Relaxed structures from a DFT study of OH adsorbed on bare C54-TiSi2(001)

They can include metastable forms and reference structures, such as a clean host or a free molecule. Learned potentials proposed many of the starting structures, and made any amorphous part.

A slab (1 H, 1 O, 64 Si and 32 Ti atoms), relaxed in r2SCAN+rVV10 with the first 48 atoms held:
98
Lattice="12.5473 0 0 -1.763 12.492 0 0 0 23" pbc="T T F"
Si 4.962 0.254 5
Ti 2.242 0.781 5
Si 12.07 1.307 5
Si 9.447 1.816 5
Ti 6.727 2.342 5
Si 4.008 2.869 5
Si 1.384 3.377 5
Ti 11.212 3.904 5
Si 8.493 4.43 5
Si 5.869 4.939 5
Ti 3.15 5.465 5
Si 0.43 5.992 5
Si 10.354 6.5 5
Ti 7.635 7.027 5
Si 4.915 7.553 5
Si 2.292 8.062 5
Ti -0.428 8.588 5
Si 9.4 9.115 5
Si 6.776 9.623 5
Ti 4.057 10.15 5
Si 1.337 10.676 5
Si -1.286 11.184 5
Ti 8.542 11.711 5
Si 5.822 12.238 5
Ti 0 0 7.127
Si 9.828 0.527 7.127
Si 7.204 1.035 7.127
Ti 4.485 1.562 7.127
Si 1.765 2.088 7.127
Si 11.689 2.596 7.127
Ti 8.97 3.123 7.127
Si 6.25 3.65 7.127
Si 3.627 4.158 7.127
Ti 0.907 4.684 7.127
Si 10.735 5.211 7.127
Si 8.112 5.719 7.127
Ti 5.392 6.246 7.127
Si 2.673 6.773 7.127
Si 0.049 7.281 7.127
Ti 9.877 7.808 7.127
Si 7.157 8.334 7.127
Si 4.534 8.842 7.127
Ti 1.815 9.369 7.127
Si -0.905 9.896 7.127
Si 9.019 10.404 7.127
Ti 6.299 10.931 7.127
Si 3.58 11.457 7.127
Si 0.956 11.965 7.127
Ti 6.257 0.01 9.247
Ti 2.7 3.121 9.246
Ti -0.873 6.237 9.247
Si 3.534 0.578 9.287
Si 0.899 1.072 9.254
Ti 10.762 1.559 9.311
Si 8.04 2.07 9.259
Si 5.43 2.556 9.288
Si -0.034 3.687 9.292
Si 9.899 4.169 9.261
Ti 7.177 4.685 9.332
Si 4.482 5.171 9.259
Si 1.854 5.667 9.293
Si 8.95 6.776 9.26
Si 6.311 7.29 9.264
Si 0.901 8.298 9.255
Si 10.814 8.811 9.332
Ti 8.075 9.372 9.315
Si 5.359 9.958 9.283
Si 2.713 10.436 9.259
Si 9.876 11.417 9.29
Si 7.238 11.964 9.263
Ti 3.615 7.809 9.353
Ti 0.03 10.923 9.354
Si 11.262 0.112 11.383
Ti 8.566 0.785 11.405
Ti 0.381 2.373 11.409
Si 10.258 3.009 11.377
Si 7.721 3.229 11.374
Ti 5.012 3.855 11.397
Si -0.435 5.018 11.44
Ti 9.39 5.468 11.396
Si 6.636 6.172 11.406
Si 4.107 6.273 11.396
Ti 1.426 6.976 11.394
Si 8.639 7.945 11.359
Ti 5.768 8.627 11.358
Si 3.115 9.336 11.395
Si 0.582 9.41 11.365
Si 7.472 10.766 11.371
Ti 2.204 11.762 11.387
Si -0.479 12.462 11.361
Si 5.855 1.201 11.459
Si 3.127 1.934 11.463
Si 2.26 4.302 11.467
Si 11.274 7.4 11.475
Si 4.905 11.327 11.481
Ti 10.363 10.105 11.617
O 10.457 10.051 13.437
H 10.477 9.415 14.152

A slab (1 H, 1 O, 64 Si and 32 Ti atoms), relaxed in r2SCAN+rVV10 with the first 48 atoms held:
98
Lattice="12.5473 0 0 -1.763 12.492 0 0 0 23" pbc="T T F"
Si 4.962 0.254 5
Ti 2.242 0.781 5
Si 12.07 1.307 5
Si 9.447 1.816 5
Ti 6.727 2.342 5
Si 4.008 2.869 5
Si 1.384 3.377 5
Ti 11.212 3.904 5
Si 8.493 4.43 5
Si 5.869 4.939 5
Ti 3.15 5.465 5
Si 0.43 5.992 5
Si 10.354 6.5 5
Ti 7.635 7.027 5
Si 4.915 7.553 5
Si 2.292 8.062 5
Ti -0.428 8.588 5
Si 9.4 9.115 5
Si 6.776 9.623 5
Ti 4.057 10.15 5
Si 1.337 10.676 5
Si -1.286 11.184 5
Ti 8.542 11.711 5
Si 5.822 12.238 5
Ti 0 0 7.127
Si 9.828 0.527 7.127
Si 7.204 1.035 7.127
Ti 4.485 1.562 7.127
Si 1.765 2.088 7.127
Si 11.689 2.596 7.127
Ti 8.97 3.123 7.127
Si 6.25 3.65 7.127
Si 3.627 4.158 7.127
Ti 0.907 4.684 7.127
Si 10.735 5.211 7.127
Si 8.112 5.719 7.127
Ti 5.392 6.246 7.127
Si 2.673 6.773 7.127
Si 0.049 7.281 7.127
Ti 9.877 7.808 7.127
Si 7.157 8.334 7.127
Si 4.534 8.842 7.127
Ti 1.815 9.369 7.127
Si -0.905 9.896 7.127
Si 9.019 10.404 7.127
Ti 6.299 10.931 7.127
Si 3.58 11.457 7.127
Si 0.956 11.965 7.127
Ti 2.701 3.127 9.249
Ti 11.662 6.258 9.234
Ti 8.086 9.358 9.242
Si 9.887 11.413 9.239
Ti 4.517 12.485 9.243
Si 3.541 0.582 9.292
Si 0.904 1.076 9.268
Si 8.051 2.059 9.271
Si 5.432 2.541 9.291
Si -0.049 3.708 9.34
Si 9.904 4.18 9.263
Si 4.494 5.171 9.26
Si 1.856 5.665 9.299
Si 8.934 6.816 9.288
Si 6.304 7.307 9.26
Ti 3.607 7.807 9.345
Si 0.91 8.304 9.262
Si 10.823 8.801 9.279
Si 5.353 9.939 9.29
Si 2.721 10.442 9.26
Ti 0.026 10.933 9.338
Si 7.243 11.91 9.283
Ti 10.751 1.568 9.384
Ti 7.198 4.669 9.362
Si 9.49 12.489 11.324
Ti 8.565 0.698 11.373
Si 7.724 3.149 11.438
Ti 5.015 3.848 11.392
Ti 9.374 5.488 11.377
Si 6.647 6.194 11.387
Si 4.121 6.271 11.387
Ti 1.446 6.993 11.389
Si 11.203 7.499 11.43
Ti 5.76 8.623 11.389
Si 3.08 9.335 11.389
Si 0.561 9.432 11.387
Ti 10.417 10.11 11.39
Ti 2.183 11.764 11.394
Si -0.505 12.431 11.381
Si 5.865 1.187 11.458
Si 3.106 1.923 11.455
Ti 0.376 2.356 11.462
Si 10.222 3.022 11.508
Si 2.243 4.303 11.475
Si -0.513 5.168 11.472
Si 8.536 8.179 11.464
Si 7.653 10.538 11.455
Si 4.896 11.296 11.464
O 11.282 2.536 12.894
H 11.383 3.272 13.516

A slab (1 H, 1 O, 64 Si and 32 Ti atoms), relaxed in rev-vdW-DF2 with the first 48 atoms held:
98
Lattice="12.6175 0 0 -1.7729 12.5619 0 0 0 23.1288" pbc="T T F"
Si 4.99 0.255 5.028
Ti 2.255 0.785 5.028
Si 12.138 1.314 5.028
Si 9.5 1.826 5.028
Ti 6.765 2.355 5.028
Si 4.03 2.885 5.028
Si 1.392 3.396 5.028
Ti 11.275 3.926 5.028
Si 8.541 4.455 5.028
Si 5.902 4.967 5.028
Ti 3.168 5.496 5.028
Si 0.432 6.026 5.028
Si 10.412 6.536 5.028
Ti 7.678 7.066 5.028
Si 4.942 7.595 5.028
Si 2.305 8.107 5.028
Ti -0.43 8.636 5.028
Si 9.453 9.166 5.028
Si 6.814 9.677 5.028
Ti 4.08 10.207 5.028
Si 1.344 10.736 5.028
Si -1.293 11.247 5.028
Ti 8.59 11.777 5.028
Si 5.855 12.306 5.028
Ti 0 0 7.167
Si 9.883 0.53 7.167
Si 7.244 1.041 7.167
Ti 4.51 1.571 7.167
Si 1.775 2.1 7.167
Si 11.755 2.611 7.167
Ti 9.02 3.141 7.167
Si 6.285 3.67 7.167
Si 3.647 4.181 7.167
Ti 0.912 4.71 7.167
Si 10.795 5.24 7.167
Si 8.157 5.751 7.167
Ti 5.422 6.281 7.167
Si 2.688 6.811 7.167
Si 0.049 7.322 7.167
Ti 9.932 7.852 7.167
Si 7.197 8.381 7.167
Si 4.559 8.892 7.167
Ti 1.825 9.421 7.167
Si -0.91 9.951 7.167
Si 9.069 10.462 7.167
Ti 6.334 10.992 7.167
Si 3.6 11.521 7.167
Si 0.961 12.032 7.167
Ti 6.293 0.009 9.299
Si 3.562 0.577 9.336
Si 0.899 1.071 9.306
Si 8.09 2.089 9.313
Si 5.453 2.574 9.338
Ti 2.714 3.138 9.301
Si -0.027 3.705 9.341
Si 9.947 4.186 9.315
Si 4.51 5.208 9.312
Si 1.857 5.701 9.341
Ti -0.881 6.272 9.298
Si 9.009 6.815 9.311
Si 6.34 7.328 9.315
Si 0.91 8.35 9.307
Si 5.394 10.008 9.33
Si 2.726 10.485 9.311
Si 9.935 11.487 9.345
Si 7.271 12.031 9.316
Ti 10.821 1.569 9.355
Ti 7.216 4.713 9.378
Ti 3.634 7.852 9.394
Si 10.866 8.867 9.386
Ti 8.12 9.425 9.363
Ti 0.032 10.985 9.397
Si 10.319 3.007 11.448
Si 7.755 3.267 11.447
Ti 9.45 5.499 11.447
Ti 1.424 7.021 11.447
Si 8.678 7.996 11.427
Ti 5.813 8.672 11.414
Si 0.575 9.478 11.43
Si 7.531 10.825 11.441
Ti 2.223 11.816 11.437
Si -0.475 12.514 11.428
Si 11.319 0.133 11.451
Ti 8.603 0.79 11.456
Si 5.873 1.214 11.522
Si 3.169 1.927 11.522
Ti 0.389 2.378 11.459
Ti 5.032 3.887 11.45
Si 2.254 4.338 11.529
Si -0.43 5.036 11.5
Si 6.679 6.191 11.47
Si 4.121 6.333 11.46
Si 11.326 7.456 11.535
Si 3.137 9.359 11.459
Si 4.941 11.368 11.536
Ti 10.415 10.168 11.671
O 10.507 10.114 13.492
H 10.569 9.561 14.283

A slab (1 H, 1 O, 64 Si and 32 Ti atoms), relaxed in vdW-DF2 with the first 48 atoms held:
98
Lattice="12.8861 0 0 -1.8106 12.8293 0 0 0 23.621" pbc="T T F"
Si 5.096 0.261 5.135
Ti 2.303 0.802 5.135
Si 12.396 1.342 5.135
Si 9.702 1.865 5.135
Ti 6.909 2.405 5.135
Si 4.116 2.946 5.135
Si 1.421 3.468 5.135
Ti 11.515 4.009 5.135
Si 8.722 4.55 5.135
Si 6.028 5.072 5.135
Ti 3.235 5.613 5.135
Si 0.442 6.154 5.135
Si 10.634 6.676 5.135
Ti 7.841 7.217 5.135
Si 5.048 7.757 5.135
Si 2.354 8.28 5.135
Ti -0.44 8.82 5.135
Si 9.654 9.361 5.135
Si 6.959 9.883 5.135
Ti 4.166 10.424 5.135
Si 1.373 10.964 5.135
Si -1.321 11.486 5.135
Ti 8.773 12.027 5.135
Si 5.979 12.568 5.135
Ti 0 0 7.319
Si 10.093 0.541 7.319
Si 7.399 1.063 7.319
Ti 4.606 1.604 7.319
Si 1.813 2.144 7.319
Si 12.005 2.666 7.319
Ti 9.212 3.207 7.319
Si 6.419 3.749 7.319
Si 3.725 4.27 7.319
Ti 0.931 4.811 7.319
Si 11.025 5.352 7.319
Si 8.331 5.873 7.319
Ti 5.538 6.415 7.319
Si 2.745 6.956 7.319
Si 0.05 7.478 7.319
Ti 10.144 8.019 7.319
Si 7.35 8.559 7.319
Si 4.656 9.081 7.319
Ti 1.864 9.622 7.319
Si -0.929 10.163 7.319
Si 9.262 10.685 7.319
Ti 6.469 11.226 7.319
Si 3.677 11.766 7.319
Si 0.982 12.288 7.319
Si 9.191 6.939 9.443
Si 5.515 10.212 9.403
Si 3.799 0.476 9.475
Si 0.861 1.067 9.494
Ti 11.05 1.609 9.523
Si 8.235 2.203 9.486
Si 5.556 2.588 9.549
Si -0.004 3.795 9.484
Si 10.147 4.232 9.483
Si 6.383 7.573 9.473
Si 0.831 8.595 9.529
Si 11.141 9.168 9.484
Si 2.831 10.589 9.495
Ti 0.045 11.237 9.513
Si 7.444 12.248 9.487
Ti 4.661 12.826 9.532
Ti 2.776 3.177 9.622
Ti 7.338 4.899 9.633
Si 4.521 5.34 9.553
Si 1.908 5.825 9.569
Ti 11.905 6.483 9.601
Ti 3.712 7.958 9.557
Ti 8.275 9.598 9.597
Si 10.176 11.739 9.576
Si 2.32 0.591 11.393
Si 10.113 8.131 11.455
Ti 8.94 0.882 11.562
Ti 0.39 2.419 11.628
Ti 9.689 5.577 11.606
Si 7.591 7.187 11.59
Ti 5.683 9.086 11.581
Si 0.599 9.84 11.639
Si 7.775 11.152 11.648
Ti 2.628 11.9 11.591
Si 11.729 0.172 11.67
Si 10.466 3.092 11.655
Si 7.901 3.326 11.667
Ti 5.058 3.877 11.669
Si -0.517 4.853 11.686
Si 5.109 6.487 11.688
Ti 1.263 7.239 11.656
Si 2.986 9.269 11.75
Si 6.185 1.37 11.905
Si 2.077 4.767 11.856
Ti 10.749 10.519 11.938
Si 5.266 12.011 12.138
Si 2.898 2.701 12.524
Si 11.777 6.885 12.704
O 10.915 10.527 13.78
H 11.185 10.019 14.554

A slab (1 H, 1 O, 64 Si and 32 Ti atoms), relaxed in optB88-vdW with the first 48 atoms held:
98
Lattice="12.6778 0 0 -1.7814 12.6219 0 0 0 23.2392" pbc="T T F"
Si 5.014 0.257 5.052
Ti 2.265 0.789 5.052
Si 12.195 1.321 5.052
Si 9.545 1.835 5.052
Ti 6.797 2.366 5.052
Si 4.05 2.899 5.052
Si 1.398 3.412 5.052
Ti 11.329 3.945 5.052
Si 8.581 4.476 5.052
Si 5.93 4.99 5.052
Ti 3.183 5.522 5.052
Si 0.434 6.054 5.052
Si 10.462 6.568 5.052
Ti 7.714 7.1 5.052
Si 4.966 7.632 5.052
Si 2.316 8.146 5.052
Ti -0.433 8.677 5.052
Si 9.498 9.21 5.052
Si 6.847 9.723 5.052
Ti 4.099 10.256 5.052
Si 1.351 10.787 5.052
Si -1.299 11.3 5.052
Ti 8.631 11.833 5.052
Si 5.883 12.365 5.052
Ti 0 0 7.201
Si 9.93 0.532 7.201
Si 7.279 1.046 7.201
Ti 4.532 1.578 7.201
Si 1.783 2.11 7.201
Si 11.811 2.623 7.201
Ti 9.063 3.156 7.201
Si 6.315 3.688 7.201
Si 3.665 4.201 7.201
Ti 0.916 4.733 7.201
Si 10.847 5.265 7.201
Si 8.196 5.779 7.201
Ti 5.448 6.311 7.201
Si 2.701 6.843 7.201
Si 0.049 7.357 7.201
Ti 9.98 7.889 7.201
Si 7.231 8.421 7.201
Si 4.581 8.934 7.201
Ti 1.834 9.466 7.201
Si -0.914 9.999 7.201
Si 9.113 10.512 7.201
Ti 6.364 11.045 7.201
Si 3.617 11.576 7.201
Si 0.966 12.089 7.201
Ti 6.322 0.01 9.333
Si 0.899 1.073 9.347
Ti 2.727 3.153 9.333
Ti -0.884 6.301 9.33
Si 9.049 6.856 9.349
Si 0.916 8.391 9.348
Si 3.579 0.589 9.378
Ti 10.874 1.574 9.41
Si 8.13 2.099 9.35
Si 5.479 2.577 9.378
Si -0.026 3.732 9.382
Si 9.992 4.208 9.351
Ti 7.249 4.739 9.433
Si 4.535 5.23 9.353
Si 1.865 5.721 9.381
Si 6.364 7.366 9.356
Ti 3.65 7.889 9.446
Si 10.922 8.904 9.431
Ti 8.156 9.472 9.406
Si 5.418 10.064 9.364
Si 2.733 10.539 9.353
Ti 0.032 11.035 9.445
Si 9.987 11.53 9.383
Si 7.309 12.081 9.354
Ti 5.814 8.723 11.442
Si 11.392 0.09 11.492
Ti 8.665 0.796 11.484
Ti 0.376 2.392 11.488
Si 10.356 3.054 11.494
Si 7.804 3.257 11.493
Ti 5.067 3.894 11.48
Ti 9.484 5.531 11.476
Si 4.141 6.326 11.515
Si 6.699 6.263 11.525
Ti 1.437 7.048 11.478
Si 8.748 8.037 11.472
Si 3.139 9.43 11.51
Si 0.588 9.508 11.481
Si 7.525 10.874 11.491
Ti 2.229 11.883 11.471
Si -0.469 12.596 11.481
Si 5.927 1.188 11.594
Si 3.159 1.973 11.592
Si 2.27 4.329 11.596
Si -0.438 5.072 11.556
Si 11.397 7.449 11.602
Si 4.96 11.46 11.61
Ti 10.476 10.208 11.717
O 10.573 10.141 13.544
H 10.647 9.554 14.307

A slab (1 H, 1 O, 64 Si and 32 Ti atoms), relaxed in RPBE with the first 48 atoms held:
98
Lattice="12.7079 0 0 -1.7856 12.6519 0 0 0 23.2944" pbc="T T F"
Si 5.026 0.257 5.064
Ti 2.271 0.791 5.064
Si 12.225 1.324 5.064
Si 9.568 1.839 5.064
Ti 6.813 2.372 5.064
Si 4.059 2.906 5.064
Si 1.402 3.42 5.064
Ti 11.355 3.954 5.064
Si 8.602 4.487 5.064
Si 5.944 5.002 5.064
Ti 3.19 5.535 5.064
Si 0.435 6.069 5.064
Si 10.486 6.583 5.064
Ti 7.733 7.117 5.064
Si 4.978 7.65 5.064
Si 2.321 8.165 5.064
Ti -0.433 8.698 5.064
Si 9.52 9.232 5.064
Si 6.863 9.746 5.064
Ti 4.109 10.28 5.064
Si 1.354 10.813 5.064
Si -1.302 11.327 5.064
Ti 8.651 11.861 5.064
Si 5.896 12.395 5.064
Ti 0 0 7.218
Si 9.954 0.534 7.218
Si 7.296 1.048 7.218
Ti 4.542 1.582 7.218
Si 1.788 2.115 7.218
Si 11.839 2.629 7.218
Ti 9.085 3.163 7.218
Si 6.33 3.697 7.218
Si 3.673 4.211 7.218
Ti 0.919 4.744 7.218
Si 10.872 5.278 7.218
Si 8.216 5.792 7.218
Ti 5.461 6.326 7.218
Si 2.707 6.86 7.218
Si 0.05 7.374 7.218
Ti 10.003 7.908 7.218
Si 7.249 8.441 7.218
Si 4.592 8.955 7.218
Ti 1.838 9.489 7.218
Si -0.917 10.023 7.218
Si 9.134 10.537 7.218
Ti 6.38 11.071 7.218
Si 3.626 11.604 7.218
Si 0.968 12.118 7.218
Ti 6.338 0.01 9.36
Si 3.581 0.583 9.407
Si 0.908 1.081 9.372
Ti 10.9 1.579 9.423
Si 8.144 2.103 9.378
Si 5.496 2.591 9.408
Ti 2.733 3.161 9.363
Si -0.032 3.734 9.411
Si 10.022 4.217 9.38
Ti 7.268 4.747 9.446
Si 4.539 5.243 9.378
Si 1.875 5.741 9.412
Ti -0.887 6.317 9.359
Si 9.067 6.864 9.378
Si 6.387 7.384 9.382
Si 0.912 8.409 9.372
Ti 8.176 9.493 9.431
Si 5.427 10.084 9.401
Si 2.747 10.564 9.378
Si 10.005 11.561 9.415
Si 7.329 12.118 9.38
Ti 3.659 7.908 9.461
Si 10.946 8.931 9.462
Ti 0.031 11.064 9.465
Si 11.402 0.119 11.522
Ti 8.663 0.796 11.537
Ti 0.392 2.398 11.543
Si 10.39 3.039 11.52
Si 7.813 3.279 11.519
Ti 5.065 3.912 11.536
Ti 9.52 5.538 11.528
Si 6.728 6.25 11.545
Si 4.154 6.367 11.534
Ti 1.433 7.07 11.531
Si 8.751 8.047 11.505
Ti 5.848 8.738 11.497
Si 3.155 9.438 11.534
Si 0.584 9.539 11.505
Si 7.564 10.912 11.516
Ti 2.24 11.904 11.525
Si -0.478 12.617 11.503
Si 5.911 1.226 11.596
Si 3.19 1.941 11.598
Si 2.268 4.371 11.603
Si -0.429 5.073 11.576
Si 11.412 7.506 11.611
Si 4.973 11.455 11.614
Ti 10.49 10.237 11.784
O 10.572 10.185 13.63
H 10.596 9.493 14.304

The free adsorbate (1 H and 1 O atoms, net moment 1 μB), relaxed in optB88-vdW:
2
pbc="F F F"
O 0.491 -0.02 0.006
H -0.491 0.02 -0.006

A slab (64 Si and 32 Ti atoms), relaxed in vdW-DF2 with the first 48 atoms held:
96
Lattice="12.8861 0 0 -1.8106 12.8293 0 0 0 23.621" pbc="T T F"
Si 5.096 0.261 5.135
Ti 2.303 0.802 5.135
Si 12.396 1.342 5.135
Si 9.702 1.865 5.135
Ti 6.909 2.405 5.135
Si 4.116 2.946 5.135
Si 1.421 3.468 5.135
Ti 11.515 4.009 5.135
Si 8.722 4.55 5.135
Si 6.028 5.072 5.135
Ti 3.235 5.613 5.135
Si 0.442 6.154 5.135
Si 10.634 6.676 5.135
Ti 7.841 7.217 5.135
Si 5.048 7.757 5.135
Si 2.354 8.28 5.135
Ti -0.44 8.82 5.135
Si 9.654 9.361 5.135
Si 6.959 9.883 5.135
Ti 4.166 10.424 5.135
Si 1.373 10.964 5.135
Si -1.321 11.486 5.135
Ti 8.773 12.027 5.135
Si 5.979 12.568 5.135
Ti 0 0 7.319
Si 10.093 0.541 7.319
Si 7.399 1.063 7.319
Ti 4.606 1.604 7.319
Si 1.813 2.144 7.319
Si 12.005 2.666 7.319
Ti 9.212 3.207 7.319
Si 6.419 3.749 7.319
Si 3.725 4.27 7.319
Ti 0.931 4.811 7.319
Si 11.025 5.352 7.319
Si 8.331 5.873 7.319
Ti 5.538 6.415 7.319
Si 2.745 6.956 7.319
Si 0.05 7.478 7.319
Ti 10.144 8.019 7.319
Si 7.35 8.559 7.319
Si 4.656 9.081 7.319
Ti 1.864 9.622 7.319
Si -0.929 10.163 7.319
Si 9.262 10.685 7.319
Ti 6.469 11.226 7.319
Si 3.677 11.766 7.319
Si 0.982 12.288 7.319
Si 11.108 9.108 9.446
Si 5.511 10.208 9.398
Ti 6.476 0 9.53
Si 3.805 0.481 9.474
Si 0.869 1.065 9.499
Si 8.235 2.208 9.486
Si -0.008 3.801 9.492
Si 10.148 4.226 9.481
Si 9.211 6.95 9.456
Si 6.389 7.582 9.466
Si 0.846 8.615 9.549
Si 2.846 10.588 9.494
Ti 0.029 11.248 9.497
Si 10.161 11.777 9.543
Si 7.438 12.249 9.485
Ti 11.059 1.594 9.558
Si 5.559 2.591 9.551
Ti 2.769 3.185 9.628
Ti 7.337 4.905 9.639
Si 4.514 5.342 9.557
Si 1.902 5.836 9.58
Ti 11.925 6.463 9.596
Ti 3.723 7.956 9.551
Ti 8.279 9.602 9.58
Si 2.348 0.618 11.39
Ti 8.95 0.887 11.554
Ti 0.37 2.399 11.627
Ti 9.672 5.571 11.6
Si 7.575 7.185 11.593
Si 10.009 8.144 11.572
Ti 5.684 9.088 11.58
Ti 10.902 10.466 11.6
Ti 2.647 11.905 11.591
Si 10.455 3.102 11.662
Si 7.893 3.322 11.667
Ti 5.055 3.882 11.671
Si -0.548 4.844 11.698
Si 5.093 6.491 11.693
Ti 1.198 7.259 11.664
Si 0.658 9.939 11.703
Si 7.781 11.162 11.659
Si 11.682 0.02 11.771
Si 2.975 9.245 11.758
Si 6.192 1.374 11.912
Si 2.054 4.788 11.858
Si 5.276 12.019 12.144
Si 2.881 2.727 12.534
Si 11.718 6.873 12.734
